Relaxed structures from a DFT study of a free-standing (01-12) film of 8 cation layers cut from α (corundum, R-3c) Al2O3; indexed on a 4.8 × 4.8 × 13.0 Å cell, with 1 NH3 taken up on each face per 24 Å² cell

They can include metastable forms, forms that only their symmetry keeps from distorting, and reference structures, such as a clean host or a free molecule. Many lattices were held, and may come from another functional. Learned potentials proposed many of the starting structures, and made any amorphous part.

A film (16 Al, 6 H, 2 N and 24 O atoms), relaxed in r2SCAN+rVV10:
48
Lattice="4.7496 0 0 0 5.1177 0 0 0 30.7" pbc="T T F"
H 1.655 4.078 7.016
H 1.9 0.587 7.176
N 1.559 4.869 7.641
H 0.565 5.007 7.934
O 4.044 0.394 9.089
O 3.177 2.929 9.089
Al 2.49 4.631 9.393
Al 4.641 2.067 9.594
O 1.459 1.003 10.08
O 0.936 3.53 10.061
Al 2.368 2.447 10.811
Al 0.024 4.968 10.819
O 3.111 4.237 11.216
O 4.009 1.667 11.266
O 1.65 2.514 12.532
O 0.74 5.065 12.531
Al 0.014 1.735 12.926
Al 2.386 4.302 12.904
O 3.306 0.621 13.63
O 3.838 3.182 13.624
Al 2.389 2.071 14.318
Al 0.007 4.622 14.323
O 0.743 1.295 14.674
O 1.656 3.855 14.673
O 3.118 2.156 16.027
O 4.03 4.713 16.028
Al 0.014 1.379 16.383
Al 2.382 3.946 16.378
O 1.463 0.269 17.077
O 0.932 2.829 17.071
Al 2.389 1.715 17.774
Al 0.012 4.266 17.797
O 4.025 0.936 18.169
O 3.115 3.503 18.17
O 1.634 1.783 19.435
O 0.737 4.332 19.485
Al 4.743 1.003 19.89
Al 2.399 3.6 19.881
O 3.835 2.447 20.621
O 3.311 5.038 20.64
Al 2.267 1.383 21.107
Al 0.115 3.937 21.309
O 0.802 0.521 21.612
O 1.67 3.056 21.612
H 2.939 3.561 22.767
N 3.934 3.7 23.061
H 4.274 2.866 23.528
H 4.028 4.493 23.684
